Relaxed structures from a DFT study of C on As's site next to a vacancy of As in GaAs (F-43m)

They can include metastable forms and reference structures, such as a clean host or a free molecule. Learned potentials proposed many of the starting structures, and made any amorphous part.

A periodic cell (As126CGa128, charge +2), relaxed in HSE06:
255
Lattice="-11.3671 11.3671 11.3671 11.3671 -11.3671 11.3671 11.3671 11.3671 -11.3671" pbc="T T T"
Ga 11.365 11.365 -11.358
Ga 11.365 8.527 -8.524
Ga 8.526 11.365 -8.524
As 12.788 7.109 -7.105
As 9.931 9.932 -7.103
As 7.109 12.789 -7.105
Ga 8.501 8.501 -5.684
Ga 11.358 11.359 -5.689
As 9.944 7.103 -4.269
As 7.102 9.944 -4.27
Ga 5.718 2.866 -2.853
Ga 2.865 5.719 -2.853
Ga 8.497 5.686 -2.877
Ga 14.215 5.677 -2.852
Ga 5.686 8.497 -2.877
Ga 11.366 8.524 -2.854
Ga 8.523 11.366 -2.854
Ga 5.677 14.215 -2.852
Ga 11.37 2.842 -2.841
Ga 2.841 11.37 -2.841
As 1.432 1.432 -1.402
As 12.788 1.418 -1.418
As 18.461 1.428 -1.412
As 4.269 4.27 -1.437
As 9.927 4.265 -1.446
As 15.63 4.262 -1.423
As 7.103 7.104 -1.429
As 12.78 7.094 -1.435
As 4.265 9.927 -1.446
As 9.943 9.943 -1.427
As 1.418 12.788 -1.418
As 7.093 12.78 -1.435
As 4.261 15.631 -1.423
As 1.428 18.461 -1.412
Ga 5.686 0.011 -0.008
Ga 11.373 -0.003 0.004
Ga 17.044 -0.009 0.009
Ga 8.528 2.845 -0.006
Ga 14.212 2.835 -0.003
Ga 2.864 2.864 0.009
Ga 0.01 5.686 -0.008
Ga 5.686 5.687 -0.004
Ga 11.358 5.671 -0.016
Ga 2.844 8.529 -0.005
Ga 8.522 8.523 -0.008
Ga 14.23 8.49 -0.037
Ga -0.004 11.373 0.004
Ga 5.67 11.358 -0.016
Ga 2.834 14.212 -0.003
Ga 8.489 14.23 -0.037
Ga -0.009 17.045 0.009
As 1.423 -1.417 1.421
As 7.106 -1.416 1.414
As 12.798 -1.421 1.427
As 18.473 -1.418 1.422
As -1.417 1.423 1.421
As 4.268 1.424 1.42
As 9.947 1.419 1.416
As 15.63 1.421 1.424
As 1.423 4.268 1.42
As 7.103 4.261 1.416
As 12.781 4.256 1.41
As 4.26 7.104 1.416
As 9.94 7.096 1.412
As 1.419 9.948 1.416
As 7.096 9.94 1.412
As 12.755 9.919 1.394
As -1.422 12.798 1.428
As 4.255 12.782 1.41
As 9.918 12.755 1.394
As 1.42 15.631 1.424
As -1.419 18.474 1.422
Ga 5.676 -2.828 2.832
Ga 2.843 0.006 2.841
Ga 8.539 -0.01 2.839
Ga 0.006 2.843 2.841
Ga 5.69 2.84 2.844
Ga 11.367 2.835 2.84
Ga 17.063 2.837 2.833
Ga -2.828 5.677 2.832
Ga 2.839 5.691 2.844
Ga 8.523 5.672 2.842
Ga 14.221 5.656 2.825
Ga -0.011 8.54 2.839
Ga 5.671 8.523 2.842
Ga 11.381 8.464 2.848
Ga 2.835 11.367 2.84
Ga 8.464 11.381 2.848
Ga 5.655 14.221 2.825
Ga 2.836 17.063 2.834
Ga 14.217 -0.002 2.852
Ga -0.003 14.217 2.852
As 9.902 9.903 4.216
As 7.092 -4.244 4.269
As 4.262 -1.415 4.262
As 9.972 -1.438 4.258
As 15.636 -1.426 4.264
As 1.416 1.416 4.262
As 7.113 1.413 4.26
As 12.787 1.42 4.263
As -1.415 4.262 4.262
As 4.257 4.258 4.26
As 9.94 4.253 4.262
As 15.637 4.254 4.262
As -4.244 7.092 4.269
As 1.412 7.113 4.26
As 7.085 7.085 4.254
As 12.789 7.062 4.262
As 4.252 9.941 4.262
As -1.439 9.972 4.258
As 1.42 12.787 4.263
As 7.062 12.79 4.262
As -1.426 15.637 4.264
As 4.254 15.638 4.262
Ga 5.675 -5.676 5.683
Ga 11.418 -5.621 5.678
Ga 2.844 -2.841 5.679
Ga 8.534 -2.831 5.681
Ga 14.218 -2.839 5.701
Ga 5.687 0.001 5.681
Ga 11.367 0.001 5.686
Ga 17.05 0.001 5.677
Ga -2.841 2.844 5.679
Ga 2.837 2.837 5.682
Ga 8.519 2.835 5.689
Ga 14.205 2.838 5.685
Ga -5.676 5.676 5.683
Ga 0.001 5.688 5.681
Ga 5.669 5.67 5.693
Ga 11.354 5.656 5.696
Ga -2.832 8.534 5.681
Ga 2.834 8.519 5.689
Ga 8.478 8.478 5.706
Ga 14.204 8.474 5.661
Ga -5.621 11.419 5.678
Ga 0.001 11.368 5.687
Ga 5.656 11.354 5.696
Ga -2.839 14.219 5.7
Ga 2.838 14.205 5.685
Ga 8.474 14.204 5.661
Ga 0 17.05 5.677
Ga 11.043 11.043 5.989
As 15.66 -4.308 7.038
As -4.308 15.66 7.038
As 7.101 -7.098 7.105
As 4.265 -4.251 7.112
As 9.954 -4.257 7.101
As 1.421 -1.422 7.1
As 7.108 -1.415 7.106
As 12.791 -1.415 7.105
As -1.422 1.422 7.1
As 4.266 1.423 7.102
As 9.942 1.42 7.11
As 15.63 1.42 7.102
As -4.251 4.265 7.112
As 1.423 4.267 7.102
As 7.099 4.258 7.11
As 12.779 4.252 7.116
As -7.099 7.101 7.105
As -1.416 7.108 7.106
As 4.258 7.1 7.11
As 9.941 7.092 7.111
As 1.42 9.942 7.11
As 7.091 9.941 7.111
As -4.258 9.954 7.101
As -1.415 12.791 7.105
As 4.252 12.78 7.116
As 1.42 15.63 7.102
Ga 8.538 -5.681 8.517
Ga 5.693 -2.831 8.533
Ga 11.371 -2.83 8.524
Ga 2.853 -0.007 8.51
Ga 8.523 0.003 8.533
Ga 5.672 2.846 8.535
Ga 11.347 2.839 8.546
Ga -0.008 2.853 8.51
Ga -2.832 5.694 8.533
Ga 2.846 5.672 8.535
Ga 8.513 5.671 8.544
Ga 14.205 5.677 8.522
Ga -5.681 8.538 8.517
Ga 0.002 8.524 8.534
Ga 5.671 8.513 8.544
Ga 2.838 11.348 8.546
Ga -2.83 11.372 8.524
Ga 5.677 14.206 8.522
Ga 11.351 8.492 8.559
Ga 8.491 11.352 8.559
As 9.979 -7.107 9.911
As 7.113 -4.262 9.943
As 12.79 -4.259 9.937
As 9.947 -1.416 9.948
As 1.427 1.428 9.92
As -4.263 7.114 9.943
As -1.416 9.947 9.948
As -7.107 9.979 9.911
As -4.259 12.791 9.937
As 4.272 -1.395 9.968
As 7.103 1.437 9.956
As -1.396 4.272 9.968
As 4.264 4.264 9.97
As 9.919 4.256 9.977
As 1.437 7.103 9.957
As 7.099 7.099 9.956
As 4.256 9.919 9.978
As 9.945 9.946 9.952
Ga 0.013 0.014 11.312
Ga 8.55 -8.526 11.351
Ga 5.698 -5.693 11.356
Ga 8.532 -2.839 11.364
Ga 5.701 0.035 11.396
Ga 2.824 2.825 11.358
Ga 8.483 2.851 11.425
Ga -5.693 5.698 11.356
Ga 0.035 5.702 11.396
Ga 5.689 5.69 11.401
Ga -8.526 8.55 11.351
Ga -2.839 8.532 11.364
Ga 2.85 8.483 11.425
Ga 8.518 8.519 11.376
As 7.12 -7.108 12.775
As 4.271 -4.272 12.784
As 9.95 -4.261 12.781
As 7.11 -1.411 12.796
As -4.273 4.271 12.784
As -7.109 7.121 12.775
As -1.412 7.11 12.796
As 4.304 1.55 12.865
As 1.549 4.305 12.865
As 7.04 4.259 12.863
As 4.259 7.04 12.863
Ga 3.161 -0.287 13.897
Ga -0.288 3.162 13.897
Ga 5.721 -2.874 14.196
Ga 8.5 0.047 14.213
Ga -2.875 5.721 14.196
Ga 8.519 5.691 14.203
Ga 0.046 8.501 14.213
Ga 5.69 8.519 14.203
Ga 5.514 3.119 14.495
Ga 3.118 5.515 14.496
As 7.068 1.509 15.614
C 4.334 4.335 15.646
As 1.508 7.069 15.615
As 7.076 7.077 15.623
As 4.303 -1.441 15.671
As -1.441 4.304 15.671
Ga 5.547 5.547 16.833
Ga 3.376 3.375 17.079
As 4.266 1.485 18.393
As 1.485 4.266 18.393
As 1.463 -1.446 18.493
As -1.447 1.464 18.493
Ga 2.845 0.079 19.878
Ga 0.078 2.846 19.878

A periodic cell (As126CGa128), relaxed in r2SCAN:
255
Lattice="-11.3357 11.3357 11.3357 11.3357 -11.3357 11.3357 11.3357 11.3357 -11.3357" pbc="T T T"
Ga 11.334 8.51 -8.508
As 12.753 7.094 -7.088
As 9.901 9.906 -7.084
As 7.086 12.754 -7.085
Ga 11.336 5.672 -5.674
Ga 8.471 8.475 -5.671
Ga 11.32 11.332 -5.667
As 12.75 4.255 -4.25
As 9.916 7.087 -4.256
As 7.081 9.918 -4.256
As 18.39 4.267 -4.24
As 4.255 12.755 -4.247
Ga 5.697 2.856 -2.855
Ga 8.47 5.668 -2.872
Ga 5.663 8.469 -2.876
Ga 11.338 2.833 -2.828
Ga 16.992 2.833 -2.83
Ga 14.17 5.67 -2.835
Ga 11.327 8.508 -2.837
Ga 8.494 11.336 -2.833
Ga 5.674 14.173 -2.823
As 12.753 1.412 -1.409
As 4.254 4.253 -1.435
As 9.899 4.255 -1.439
As 15.579 4.252 -1.411
As 7.077 7.079 -1.43
As 12.742 7.084 -1.42
As 4.244 9.898 -1.449
As 9.909 9.918 -1.415
As 7.095 12.754 -1.399
As 4.247 15.596 -1.419
Ga 11.343 -0.01 0.011
Ga 2.841 2.839 -0.013
Ga 8.502 2.836 -0.004
Ga 14.166 2.832 0.008
Ga 5.664 5.666 -0.006
Ga 11.319 5.665 -0.007
Ga 2.831 8.5 -0.01
Ga 8.485 8.499 -0.007
Ga 5.648 11.326 -0.023
Ga 11.305 11.361 -0.005
Ga 2.829 14.178 -0.002
As 12.761 -1.429 1.428
As 4.251 1.418 1.41
As 9.918 1.414 1.416
As 15.593 1.415 1.413
As 1.415 4.247 1.41
As 7.081 4.251 1.415
As 12.742 4.252 1.416
As 4.239 7.077 1.412
As 9.906 7.084 1.411
As 1.413 9.919 1.412
As 7.045 9.901 1.397
As 12.711 9.896 1.398
As -1.417 12.767 1.42
As 4.244 12.751 1.409
As 1.411 15.612 1.396
As 7.083 15.583 1.426
Ga 2.836 0 2.83
Ga 8.51 -0.015 2.831
Ga 14.178 -0.006 2.839
Ga 19.834 -0.002 2.828
Ga -0.001 2.83 2.829
Ga 5.668 2.831 2.834
Ga 11.33 2.833 2.839
Ga 17.01 2.834 2.828
Ga -2.828 5.665 2.827
Ga 2.824 5.666 2.833
Ga 8.493 5.669 2.837
Ga 14.165 5.665 2.837
Ga -0.01 8.512 2.834
Ga 5.649 8.493 2.834
Ga 2.83 11.336 2.832
Ga 8.463 11.304 2.801
Ga 0.001 14.189 2.833
Ga 5.663 14.162 2.838
Ga 2.831 17.016 2.822
Ga 11.302 8.491 2.856
As 4.256 -1.419 4.249
As 9.939 -1.441 4.244
As 15.589 -1.428 4.25
As 7.09 1.41 4.25
As 12.749 7.087 4.25
As 9.924 9.967 4.231
As 7.087 12.754 4.25
As -1.421 15.597 4.248
As 4.243 15.593 4.247
As 1.413 1.412 4.252
As 12.753 1.417 4.253
As -1.415 4.251 4.253
As 4.25 4.253 4.252
As 9.91 4.251 4.255
As 15.589 4.251 4.253
As -4.241 7.082 4.26
As 1.409 7.089 4.253
As 7.088 7.1 4.253
As -1.433 9.941 4.251
As 4.241 9.917 4.256
As 1.414 12.754 4.252
Ga 5.654 -5.654 5.668
Ga 2.829 -2.824 5.668
Ga 8.505 -2.838 5.665
Ga 14.164 -2.85 5.67
Ga 5.667 0.003 5.67
Ga 11.329 -0.002 5.667
Ga 16.997 -0.003 5.661
Ga -2.838 2.838 5.672
Ga 2.829 2.835 5.672
Ga 8.491 2.835 5.676
Ga 14.166 2.836 5.676
Ga -5.672 5.675 5.677
Ga 0.002 5.666 5.674
Ga 5.668 5.675 5.674
Ga 11.33 5.67 5.669
Ga -2.824 8.507 5.677
Ga 2.83 8.497 5.679
Ga 8.514 8.533 5.664
Ga 14.128 8.532 5.679
Ga 0.004 11.328 5.681
Ga 5.664 11.344 5.661
Ga -5.618 11.386 5.661
Ga -2.83 14.177 5.682
Ga 2.832 14.169 5.672
As 15.61 -4.3 7.014
As -4.295 15.616 7.015
As 9.923 -4.257 7.077
As 4.245 -4.232 7.094
As 1.413 -1.408 7.089
As 7.086 -1.414 7.087
As 12.75 -1.417 7.077
As -1.421 1.422 7.092
As 4.25 1.422 7.091
As 9.91 1.419 7.091
As -4.243 4.26 7.102
As 1.418 4.251 7.096
As 7.077 4.256 7.098
As 12.743 4.254 7.093
As -1.411 7.079 7.101
As 4.245 7.08 7.1
As 9.921 7.105 7.073
As -4.249 9.925 7.084
As 1.411 9.894 7.112
As 7.08 9.927 7.08
As 4.242 12.742 7.094
As -1.41 12.753 7.089
Ga 11.347 8.608 8.395
Ga 8.502 -5.666 8.495
Ga 14.186 -5.646 8.479
Ga 5.67 -2.818 8.515
Ga 11.333 -2.832 8.493
Ga 2.829 0.01 8.51
Ga 8.493 0.004 8.514
Ga 14.162 0 8.495
Ga 0 2.835 8.516
Ga 5.647 2.847 8.526
Ga 11.318 2.84 8.516
Ga -2.812 5.663 8.536
Ga 2.835 5.657 8.532
Ga 8.502 5.683 8.505
Ga 14.164 5.683 8.498
Ga -5.672 8.511 8.499
Ga 5.667 8.504 8.508
Ga -2.822 11.331 8.505
Ga 2.834 11.315 8.522
Ga 8.531 11.347 8.456
Ga 0.011 8.46 8.552
As 9.947 -7.091 9.875
As 12.751 -4.253 9.905
As 7.088 -4.246 9.921
As 4.255 -1.386 9.946
As 9.919 -1.413 9.919
As 1.418 1.422 9.936
As 7.076 1.434 9.939
As 12.749 1.422 9.918
As 9.893 4.259 9.939
As -4.25 7.089 9.922
As 7.08 7.086 9.924
As 12.74 7.148 9.855
As -1.411 9.907 9.932
As 9.927 9.938 9.892
As -7.107 9.962 9.86
As -4.249 12.753 9.908
As 7.099 12.752 9.893
As -1.383 4.244 9.974
As 4.234 4.245 9.967
As 1.414 7.017 9.998
As 4.243 9.887 9.95
Ga 8.52 -8.503 11.307
Ga 5.674 -5.671 11.332
Ga 11.338 -5.674 11.32
Ga 2.848 -2.849 11.32
Ga 8.506 -2.829 11.336
Ga 11.332 0.008 11.336
Ga -5.667 5.67 11.338
Ga 11.334 5.708 11.3
Ga -8.505 8.528 11.299
Ga -2.82 8.484 11.349
Ga 8.508 8.512 11.319
Ga -5.676 11.337 11.315
Ga 5.677 11.332 11.324
Ga 5.671 0.035 11.385
Ga -2.813 2.83 11.372
Ga 2.791 2.839 11.401
Ga 8.46 2.854 11.389
Ga 5.668 5.68 11.366
Ga 2.842 8.442 11.394
Ga 0.059 5.558 11.498
As 9.92 -9.919 12.744
As 7.098 -7.089 12.739
As 9.922 -4.252 12.746
As -7.091 7.103 12.733
As 9.921 7.098 12.741
As -9.918 9.927 12.741
As -4.252 9.915 12.742
As 7.085 9.916 12.745
As 4.254 -4.255 12.756
As 7.094 -1.405 12.764
As -1.403 1.403 12.811
As 4.28 1.527 12.848
As 7.019 4.249 12.825
As 4.229 7.001 12.834
As -1.4 7.06 12.779
As 1.45 4.085 13.023
Ga 3.037 -0.204 13.955
Ga 5.688 -2.845 14.162
Ga 8.479 0.05 14.178
Ga -2.804 5.626 14.182
Ga 8.495 5.68 14.155
Ga -5.66 8.494 14.165
Ga 0.05 8.454 14.185
Ga 5.665 8.482 14.156
Ga 5.487 3.093 14.444
Ga 3.061 5.423 14.417
Ga 0.078 2.47 14.519
As 4.277 -1.419 15.624
As 7.051 1.502 15.574
As -1.382 4.195 15.606
C 4.312 4.305 15.597
As 1.495 7.018 15.575
As 7.048 7.049 15.579
As -4.238 7.068 15.584
Ga 0.064 0.368 16.597
Ga 5.509 5.513 16.782
Ga -2.859 2.867 17.024
Ga 3.317 3.321 16.992
Ga 0.013 5.679 16.98
As 1.356 -1.23 18.224
As -1.387 1.431 18.342
As 4.252 1.485 18.339
As 1.478 4.249 18.341
As 4.236 -4.229 18.413
Ga 2.796 0.046 19.746
Ga 0.035 2.818 19.773
As 1.424 1.429 21.234
Ga 0.005 0.01 22.654

A periodic cell (As126CGa128), relaxed in HSE06:
255
Lattice="-11.3671 11.3671 11.3671 11.3671 -11.3671 11.3671 11.3671 11.3671 -11.3671" pbc="T T T"
Ga 8.532 11.367 -8.531
As 12.787 7.107 -7.103
As 9.931 9.929 -7.103
As 7.112 12.789 -7.107
Ga 8.497 8.496 -5.686
Ga 11.362 11.353 -5.682
As 12.788 4.268 -4.258
As 9.943 7.101 -4.267
As 7.104 9.944 -4.267
As 4.263 12.786 -4.261
As 4.277 18.439 -4.249
Ga 2.86 5.717 -2.86
Ga 8.489 5.679 -2.883
Ga 5.681 8.494 -2.879
Ga 14.21 5.69 -2.831
Ga 11.365 8.518 -2.84
Ga 2.839 11.371 -2.834
Ga 8.529 11.36 -2.844
Ga 5.682 14.21 -2.843
Ga 2.837 17.038 -2.836
As 9.923 4.256 -1.452
As 4.263 4.268 -1.438
As 15.638 4.26 -1.423
As 7.096 7.098 -1.432
As 12.786 7.113 -1.403
As 4.265 9.927 -1.441
As 9.943 9.938 -1.417
As 1.413 12.789 -1.411
As 7.1 12.779 -1.424
As 4.261 15.623 -1.413
Ga 11.372 -0.003 0.001
Ga 8.522 2.839 -0.008
Ga 14.216 2.837 -0.001
Ga 2.845 2.851 -0.012
Ga 5.679 5.68 -0.005
Ga 11.355 5.663 -0.022
Ga 2.841 8.527 -0.002
Ga 8.52 8.509 -0.006
Ga 11.39 11.338 -0.004
Ga -0.014 11.375 0.013
Ga 5.678 11.351 -0.006
Ga 2.837 14.206 0.009
Ga 8.506 14.223 -0.016
As 7.1 -1.416 1.416
As 12.8 -1.419 1.425
As 4.256 1.42 1.415
As 9.945 1.417 1.417
As 15.654 1.415 1.401
As 1.419 4.265 1.415
As 7.094 4.251 1.417
As 12.784 4.255 1.414
As 4.26 7.102 1.42
As 9.925 7.063 1.401
As 15.623 7.102 1.431
As 1.415 9.947 1.422
As 7.102 9.935 1.416
As 9.919 12.748 1.401
As -1.437 12.798 1.435
As 4.262 12.778 1.422
As 1.416 15.637 1.419
As 12.767 9.955 1.478
Ga 5.676 -2.833 2.836
Ga 2.835 0.001 2.838
Ga 8.533 -0.009 2.843
Ga 14.227 0.002 2.842
Ga -0.002 2.844 2.838
Ga 5.679 2.833 2.842
Ga 11.365 2.838 2.842
Ga 17.062 2.84 2.83
Ga 2.836 5.685 2.843
Ga 8.513 5.664 2.844
Ga 14.199 5.678 2.847
Ga -0.018 8.535 2.841
Ga 5.683 8.517 2.846
Ga 11.332 8.483 2.811
Ga 2.839 11.363 2.849
Ga -0.009 14.219 2.849
Ga 5.679 14.205 2.846
Ga 2.839 17.058 2.837
Ga -0.005 19.89 2.837
Ga 8.513 11.334 2.867
As 9.991 9.948 4.243
As 7.097 -4.249 4.273
As 4.258 -1.417 4.266
As 9.966 -1.435 4.265
As 15.638 -1.424 4.261
As 1.413 1.418 4.265
As 7.106 1.413 4.266
As 12.787 1.418 4.265
As -1.424 4.268 4.262
As 4.261 4.262 4.265
As 9.941 4.253 4.269
As 15.634 4.254 4.26
As 1.412 7.111 4.263
As 7.116 7.107 4.266
As 12.787 7.105 4.264
As 4.262 9.939 4.268
As -1.449 9.968 4.257
As 1.419 12.79 4.265
As 7.105 12.786 4.263
As -1.436 15.633 4.263
As 4.261 15.634 4.266
Ga 5.689 -5.686 5.694
Ga 11.416 -5.629 5.677
Ga 2.844 -2.844 5.689
Ga 8.527 -2.83 5.694
Ga 14.215 -2.836 5.7
Ga 5.679 0.003 5.692
Ga 11.356 0.006 5.699
Ga 17.053 0.001 5.678
Ga -2.834 2.838 5.685
Ga 2.839 2.838 5.689
Ga 8.517 2.838 5.697
Ga 14.205 2.84 5.688
Ga -5.672 5.669 5.685
Ga 0 5.684 5.687
Ga 5.688 5.683 5.691
Ga 11.372 5.678 5.679
Ga -2.848 8.53 5.682
Ga 2.841 8.516 5.693
Ga 8.553 8.536 5.68
Ga -0.005 11.362 5.683
Ga 5.685 11.362 5.686
Ga -2.862 14.205 5.687
Ga 2.842 14.206 5.692
Ga 8.555 14.166 5.696
Ga -0.005 17.045 5.678
As 15.657 -4.307 7.035
As -4.316 15.656 7.033
As 4.27 -4.253 7.123
As 9.95 -4.259 7.105
As 1.423 -1.424 7.113
As 7.096 -1.414 7.123
As 12.785 -1.412 7.111
As -1.414 1.418 7.111
As 4.259 1.423 7.118
As 9.918 1.415 7.135
As -4.246 4.257 7.116
As 1.423 4.264 7.113
As 7.096 4.257 7.122
As 12.775 4.253 7.116
As -1.42 7.107 7.107
As 4.266 7.098 7.119
As 9.951 7.1 7.101
As 1.421 9.94 7.11
As 7.124 9.95 7.094
As -4.271 9.951 7.099
As -1.424 12.787 7.098
As 4.265 12.779 7.113
Ga 8.632 11.381 8.417
Ga 8.532 -5.687 8.523
Ga 11.359 -2.827 8.531
Ga 2.84 0 8.542
Ga 0.007 2.839 8.536
Ga 11.342 2.842 8.548
Ga -2.828 5.687 8.54
Ga 8.525 5.683 8.533
Ga -5.684 8.525 8.52
Ga 0.003 8.52 8.536
Ga 5.697 8.527 8.529
Ga 11.377 8.554 8.481
Ga -2.842 11.366 8.517
Ga 2.846 11.35 8.54
Ga -5.663 14.227 8.505
Ga -0.002 14.202 8.519
Ga 5.698 14.204 8.522
Ga 5.675 -2.818 8.562
Ga 8.479 0.013 8.579
Ga 5.668 2.844 8.559
Ga 2.852 5.664 8.551
As 9.988 -7.126 9.887
As 12.786 -4.258 9.938
As 12.784 7.119 9.922
As -1.42 9.948 9.947
As -7.113 9.976 9.903
As 9.963 9.955 9.919
As -4.267 12.788 9.934
As 1.424 12.785 9.946
As 7.167 12.776 9.882
As 7.106 -4.261 9.951
As 4.252 -1.386 10.005
As 9.931 -1.414 9.962
As 1.423 1.423 9.965
As 7.031 1.418 10.03
As 4.252 4.247 9.999
As -1.393 4.269 9.976
As 9.911 4.255 9.98
As -4.26 7.108 9.95
As 1.435 7.1 9.965
As 7.103 7.1 9.953
As 4.269 9.922 9.968
Ga 8.551 -8.528 11.33
Ga 11.366 -5.691 11.348
Ga -8.529 8.544 11.339
Ga 5.722 11.368 11.331
Ga 5.684 -5.682 11.371
Ga 2.834 -2.823 11.404
Ga 8.503 -2.826 11.383
Ga 2.84 2.8 11.436
Ga 8.461 2.851 11.428
Ga -5.689 5.691 11.365
Ga 0.034 5.693 11.415
Ga 5.692 5.685 11.401
Ga 11.361 5.693 11.357
Ga -2.84 8.532 11.368
Ga 2.86 8.485 11.421
Ga 8.534 8.533 11.35
Ga -5.693 11.371 11.353
Ga 5.566 0.062 11.535
As 9.953 -9.945 12.777
As 7.121 -7.11 12.769
As 9.939 -4.263 12.778
As 7.074 -1.402 12.818
As -4.268 4.267 12.793
As -7.111 7.119 12.776
As -1.412 7.116 12.801
As 9.941 7.105 12.781
As -9.949 9.948 12.78
As 7.116 9.95 12.777
As 7.015 4.241 12.874
As 1.53 4.302 12.882
As 4.257 7.039 12.863
As 4.09 1.456 13.065
Ga -0.218 3.064 13.98
Ga 8.516 -5.676 14.205
Ga 5.64 -2.814 14.225
Ga 8.473 0.052 14.226
Ga -2.858 5.709 14.203
Ga 8.503 5.682 14.196
Ga 0.047 8.505 14.218
Ga 5.693 8.52 14.195
Ga 5.432 3.074 14.464
Ga 3.102 5.504 14.492
Ga 2.483 0.059 14.553
As 7.086 -4.251 15.629
As 7.032 1.501 15.62
C 4.314 4.328 15.646
As 1.504 7.074 15.618
As 7.067 7.071 15.623
As 4.207 -1.391 15.656
As -1.428 4.295 15.668
Ga 0.37 0.051 16.641
Ga 5.527 5.528 16.824
Ga 5.693 0.014 17.03
Ga 2.872 -2.87 17.075
Ga 3.336 3.338 17.052
As -1.231 1.358 18.271
As 1.434 -1.393 18.397
As 4.261 1.483 18.396
As 1.487 4.27 18.394
As -4.241 4.249 18.464
Ga 2.823 0.036 19.829
Ga 0.045 2.804 19.8
As 1.431 1.43 21.293
Ga 0.008 0.005 22.717
